Relaxed structures: P63/mcm Mn5Ge3(0001) on P-3m1 ZrS2(0001)

1 cell of Mn5Ge3(0001) on 4 of ZrS2(0001), with [2-1-10] along [11-20]; the film is strained by +2.6% and +2.6% in the plane and −2.9% along its normal. The learned potential PET-MAD placed the film on the substrate, for up to three pairs of terminations. DFT then relaxed up to 6 Å on each side of the interface, with the rest of the substrate held and the rest of the film rigid, and the same atoms of each slab alone.

The interface (15 Ge, 25 Mn, 32 S and 16 Zr atoms), relaxed in r2SCAN+rVV10:
88
Lattice="7.3558 0 0 -3.6779 6.3703 0 0 0 46.08" pbc="T T F"
S 1.838 1.054 6.86
S 5.516 1.054 6.86
S -0.001 4.239 6.86
S 3.677 4.239 6.86
Zr 1.835 3.173 8.299
Zr 5.513 3.173 8.299
Zr -0.004 6.358 8.299
Zr 3.674 6.358 8.299
S 0 2.119 9.732
S 3.678 2.119 9.732
S -1.839 5.305 9.732
S 1.839 5.305 9.732
S 1.839 1.062 12.655
S 5.517 1.062 12.655
S 0 4.247 12.655
S 3.678 4.247 12.655
Zr 0 0 14.095
Zr 3.678 0 14.095
Zr -1.839 3.185 14.095
Zr 1.839 3.185 14.095
S 0 2.123 15.536
S 3.678 2.123 15.536
S -1.839 5.309 15.536
S 1.839 5.309 15.536
S 1.839 1.062 18.511
S 5.517 1.062 18.511
S 0 4.247 18.511
S 3.678 4.247 18.511
Zr 0 0 19.952
Zr 3.678 0 19.952
Zr -1.839 3.185 19.952
Zr 1.839 3.185 19.952
S 0 2.123 21.393
S 3.678 2.123 21.393
S -1.839 5.309 21.393
S 1.839 5.309 21.393
S 3.681 4.232 24.349
S 1.846 1.074 24.351
S 5.501 1.063 24.351
S -0.003 4.247 24.428
Zr 3.665 0.043 25.791
Zr 1.875 3.175 25.794
Zr 5.482 3.157 25.79
Zr 3.675 6.368 25.776
S 0.025 2.112 27.344
S 3.676 2.124 27.326
S -1.866 5.289 27.343
S 1.831 5.341 27.343
Mn 0.003 4.244 28.723
Mn 3.671 6.369 28.868
Ge -0.829 2.115 30.381
Ge 2.255 4.598 30.381
Ge -1.437 6.025 30.378
Mn 4.574 0.562 30.605
Mn 1.875 2.124 30.605
Mn 4.571 3.674 30.606
Mn -0.004 4.248 31.527
Mn 7.353 0.001 31.558
Ge 0.768 2.123 32.945
Ge -2.226 4.647 32.941
Ge 1.454 5.978 32.945
Mn 2.785 0.581 32.955
Mn 5.468 2.127 32.959
Mn 2.78 3.677 32.958
Mn -0.005 4.247 34.135
Mn 3.676 6.369 34.135
Mn 4.562 0.585 35.41
Ge -0.777 2.122 35.41
Mn 1.899 2.122 35.41
Mn 4.562 3.66 35.41
Ge 2.222 4.637 35.41
Ge -1.456 5.977 35.41
Mn -0.004 4.245 36.619
Mn 3.674 6.369 36.619
Mn 2.787 0.585 37.828
Ge 0.77 2.122 37.828
Mn 5.449 2.122 37.828
Mn 2.787 3.66 37.828
Ge -2.229 4.637 37.828
Ge 1.448 5.977 37.828
Mn -0.004 4.245 39.037
Mn 3.674 6.369 39.037
Mn 4.562 0.585 40.246
Ge -0.777 2.122 40.246
Mn 1.899 2.122 40.246
Mn 4.562 3.66 40.246
Ge 2.222 4.637 40.246
Ge -1.456 5.977 40.246

The strained slab of P63/mcm Mn5Ge3(0001) alone (15 Ge and 25 Mn atoms), relaxed in r2SCAN+rVV10:
40
Lattice="7.3558 0 0 -3.6779 6.3703 0 0 0 24" pbc="T T F"
Mn -0.002 0.009 6.179
Mn 0.002 4.252 6.178
Ge -0.838 2.131 7.32
Ge 2.258 4.591 7.319
Ge -1.421 6.04 7.316
Mn 4.611 0.514 7.739
Mn 1.808 2.131 7.737
Mn 4.608 3.741 7.747
Mn 0.004 0.008 8.788
Mn 0 4.259 8.788
Mn 2.79 0.594 10.095
Ge 0.775 2.134 10.12
Mn 5.47 2.134 10.1
Mn 2.784 3.686 10.096
Ge -2.223 4.652 10.121
Ge 1.455 5.989 10.121
Mn 0.001 0.009 11.344
Mn 0 4.255 11.344
Mn 4.566 0.594 12.604
Ge -0.773 2.132 12.604
Mn 1.903 2.132 12.604
Mn 4.566 3.669 12.604
Ge 2.226 4.647 12.604
Ge -1.451 5.987 12.604
Mn 0.001 0.008 13.813
Mn 0.001 4.255 13.813
Mn 2.791 0.594 15.022
Ge 0.774 2.132 15.022
Mn 5.454 2.132 15.022
Mn 2.791 3.669 15.022
Ge -2.225 4.647 15.022
Ge 1.453 5.987 15.022
Mn 0.001 0.008 16.231
Mn 0.001 4.255 16.231
Mn 4.566 0.594 17.44
Ge -0.773 2.132 17.44
Mn 1.903 2.132 17.44
Mn 4.566 3.669 17.44
Ge 2.226 4.647 17.44
Ge -1.451 5.987 17.44

The interface (15 Ge, 25 Mn, 32 S and 16 Zr atoms), relaxed in r2SCAN+rVV10:
88
Lattice="7.3558 0 0 -3.6779 6.3703 0 0 0 48" pbc="T T F"
S 1.838 1.054 7.113
S 5.516 1.054 7.113
S -0.001 4.239 7.113
S 3.677 4.239 7.113
Zr 1.835 3.173 8.552
Zr 5.513 3.173 8.552
Zr -0.004 6.358 8.552
Zr 3.674 6.358 8.552
S 0 2.119 9.985
S 3.678 2.119 9.985
S -1.839 5.305 9.985
S 1.839 5.305 9.985
S 1.839 1.062 12.907
S 5.517 1.062 12.907
S 0 4.247 12.907
S 3.678 4.247 12.907
Zr 0 0 14.348
Zr 3.678 0 14.348
Zr -1.839 3.185 14.348
Zr 1.839 3.185 14.348
S 0 2.123 15.789
S 3.678 2.123 15.789
S -1.839 5.309 15.789
S 1.839 5.309 15.789
S 1.839 1.062 18.764
S 5.517 1.062 18.764
S 0 4.247 18.764
S 3.678 4.247 18.764
Zr 0 0 20.204
Zr 3.678 0 20.204
Zr -1.839 3.185 20.204
Zr 1.839 3.185 20.204
S 0 2.123 21.645
S 3.678 2.123 21.645
S -1.839 5.309 21.645
S 1.839 5.309 21.645
S 5.52 1.034 24.597
S 0.025 4.261 24.596
S 3.656 4.259 24.598
S 1.841 1.061 24.682
Zr -1.837 3.185 25.995
Zr 1.835 3.217 26.057
Zr 3.656 6.347 26.058
Zr 0.035 6.357 26.054
S -0.04 2.108 27.565
S 3.69 2.169 27.566
S -1.802 5.276 27.564
S 1.84 5.308 27.553
Mn -1.831 3.18 29.033
Ge 4.74 1.043 30.514
Ge 0.413 3.565 30.515
Ge 4.071 4.926 30.513
Mn 0.035 1.054 30.693
Mn 2.753 2.621 30.694
Mn -0.923 5.854 30.695
Mn -1.831 3.179 31.739
Mn 1.851 5.301 31.687
Mn 3.659 1.06 33.13
Ge 6.316 1.053 33.086
Mn 0.942 2.618 33.131
Ge 3.293 3.559 33.084
Ge -0.381 4.923 33.085
Mn -2.725 5.861 33.127
Mn -1.83 3.178 34.295
Mn 1.851 5.299 34.324
Mn 0.074 1.051 35.597
Ge 4.753 1.051 35.597
Mn 2.737 2.588 35.597
Ge 0.397 3.566 35.597
Ge 4.075 4.906 35.597
Mn -0.941 5.884 35.597
Mn -1.829 3.174 36.806
Mn 1.849 5.298 36.806
Mn 3.624 1.051 38.015
Ge 6.3 1.051 38.015
Mn 0.961 2.588 38.015
Ge 3.301 3.566 38.015
Ge -0.377 4.906 38.015
Mn -2.716 5.884 38.015
Mn -1.829 3.174 39.223
Mn 1.849 5.298 39.223
Mn 0.074 1.051 40.432
Ge 4.753 1.051 40.432
Mn 2.737 2.588 40.432
Ge 0.397 3.566 40.432
Ge 4.075 4.906 40.432
Mn -0.941 5.884 40.432
Mn -1.829 3.174 41.641

The strained slab of P63/mcm Mn5Ge3(0001) alone (15 Ge and 25 Mn atoms), relaxed in r2SCAN+rVV10:
40
Lattice="7.3558 0 0 -3.6779 6.3703 0 0 0 25.6" pbc="T T F"
Mn -1.845 3.206 6.449
Ge 4.704 1.085 7.607
Ge 0.396 3.572 7.606
Ge 4.074 4.965 7.604
Mn -0.006 1.091 7.934
Mn 2.755 2.67 7.936
Mn -0.931 5.857 7.933
Mn 1.835 5.331 8.844
Mn -1.847 3.21 9.08
Mn 3.637 1.09 10.309
Ge 6.292 1.086 10.316
Mn 0.927 2.643 10.309
Ge 3.282 3.593 10.315
Ge -0.397 4.946 10.316
Mn -2.739 5.896 10.307
Mn 1.833 5.33 11.515
Mn -1.847 3.208 11.555
Mn 0.057 1.083 12.8
Ge 4.736 1.083 12.8
Mn 2.719 2.62 12.8
Ge 0.38 3.598 12.8
Ge 4.057 4.938 12.8
Mn -0.959 5.916 12.8
Mn -1.846 3.206 14.009
Mn 1.832 5.33 14.009
Mn 3.607 1.083 15.218
Ge 6.283 1.083 15.218
Mn 0.944 2.62 15.218
Ge 3.284 3.598 15.218
Ge -0.394 4.938 15.218
Mn -2.734 5.916 15.218
Mn -1.846 3.206 16.427
Mn 1.832 5.33 16.427
Mn 0.057 1.083 17.635
Ge 4.736 1.083 17.635
Mn 2.719 2.62 17.635
Ge 0.38 3.598 17.635
Ge 4.057 4.938 17.635
Mn -0.959 5.916 17.635
Mn -1.846 3.206 18.844

The interface (15 Ge, 25 Mn, 32 S and 16 Zr atoms), relaxed in r2SCAN+rVV10:
88
Lattice="7.3558 0 0 -3.6779 6.3703 0 0 0 48" pbc="T T F"
S 1.838 1.054 7.318
S 5.516 1.054 7.318
S -0.001 4.239 7.318
S 3.677 4.239 7.318
Zr 1.835 3.173 8.756
Zr 5.513 3.173 8.756
Zr -0.004 6.358 8.756
Zr 3.674 6.358 8.756
S 0 2.119 10.19
S 3.678 2.119 10.19
S -1.839 5.305 10.19
S 1.839 5.305 10.19
S 1.839 1.062 13.112
S 5.517 1.062 13.112
S 0 4.247 13.112
S 3.678 4.247 13.112
Zr 0 0 14.553
Zr 3.678 0 14.553
Zr -1.839 3.185 14.553
Zr 1.839 3.185 14.553
S 0 2.123 15.993
S 3.678 2.123 15.993
S -1.839 5.309 15.993
S 1.839 5.309 15.993
S 1.839 1.062 18.968
S 5.517 1.062 18.968
S 0 4.247 18.968
S 3.678 4.247 18.968
Zr 0 0 20.409
Zr 3.678 0 20.409
Zr -1.839 3.185 20.409
Zr 1.839 3.185 20.409
S 0 2.123 21.85
S 3.678 2.123 21.85
S -1.839 5.309 21.85
S 1.839 5.309 21.85
S 1.833 1.075 24.823
S 5.53 1.072 24.823
S 0.001 4.239 24.823
S 3.681 4.253 24.831
Zr 3.679 0.006 26.233
Zr -0.004 0.007 26.26
Zr -1.837 3.197 26.256
Zr 1.844 3.185 26.257
S 3.685 2.12 27.728
S -1.834 5.324 27.726
S 1.83 5.315 27.72
S 0.001 2.131 27.769
Ge 2.17 5.936 30.537
Ge 2.826 2.054 30.556
Ge -1.497 4.564 30.552
Mn 0.841 0.498 30.75
Mn 5.487 2.06 30.749
Mn 0.838 3.616 30.751
Mn 3.618 4.188 31.708
Mn -0.057 6.308 31.732
Ge 4.391 2.061 33.129
Ge 1.394 4.58 33.122
Ge -2.281 5.916 33.128
Mn 6.407 0.519 33.21
Mn 1.712 2.062 33.215
Mn -0.942 3.595 33.212
Mn 3.614 4.187 34.355
Mn -0.055 6.305 34.362
Mn 0.828 0.523 35.658
Ge 2.845 2.06 35.658
Mn 5.521 2.06 35.658
Mn 0.828 3.598 35.658
Ge -1.512 4.576 35.658
Ge 2.166 5.915 35.658
Mn 3.618 4.184 36.867
Mn -0.06 6.307 36.867
Mn 6.408 0.523 38.076
Mn 1.715 2.06 38.076
Ge 4.392 2.06 38.076
Mn -0.947 3.598 38.076
Ge 1.392 4.576 38.076
Ge -2.286 5.915 38.076
Mn 3.618 4.184 39.284
Mn -0.06 6.307 39.284
Mn 0.828 0.523 40.493
Ge 2.845 2.06 40.493
Mn 5.521 2.06 40.493
Mn 0.828 3.598 40.493
Ge -1.512 4.576 40.493
Ge 2.166 5.915 40.493
Mn 3.618 4.184 41.702
Mn -0.06 6.307 41.702

The strained slab of P63/mcm Mn5Ge3(0001) alone (15 Ge and 25 Mn atoms), relaxed in r2SCAN+rVV10:
40
Lattice="7.3558 0 0 -3.6779 6.3703 0 0 0 24" pbc="T T F"
Ge 2.871 2.139 6.217
Ge -1.428 4.621 6.217
Ge 2.25 6.027 6.215
Mn 0.91 0.571 6.505
Mn 5.551 2.139 6.505
Mn 0.908 3.702 6.504
Mn 3.684 0.014 7.408
Mn 3.682 4.263 7.408
Mn 6.461 0.579 8.891
Mn 1.808 2.138 8.892
Ge 4.46 2.138 8.86
Mn -0.897 3.7 8.892
Ge 1.455 4.65 8.857
Ge -2.223 5.997 8.86
Mn 3.683 0.012 10.082
Mn 3.68 4.261 10.082
Mn 0.89 0.597 11.396
Ge 2.907 2.134 11.396
Mn 5.583 2.134 11.396
Mn 0.89 3.672 11.396
Ge -1.449 4.65 11.396
Ge 2.228 5.989 11.396
Mn 3.681 0.011 12.604
Mn 3.681 4.258 12.604
Mn 6.471 0.597 13.813
Mn 1.778 2.134 13.813
Ge 4.454 2.134 13.813
Mn -0.885 3.672 13.813
Ge 1.455 4.65 13.813
Ge -2.223 5.989 13.813
Mn 3.681 0.011 15.022
Mn 3.681 4.258 15.022
Mn 0.89 0.597 16.231
Ge 2.907 2.134 16.231
Mn 5.583 2.134 16.231
Mn 0.89 3.672 16.231
Ge -1.449 4.65 16.231
Ge 2.228 5.989 16.231
Mn 3.681 0.011 17.44
Mn 3.681 4.258 17.44
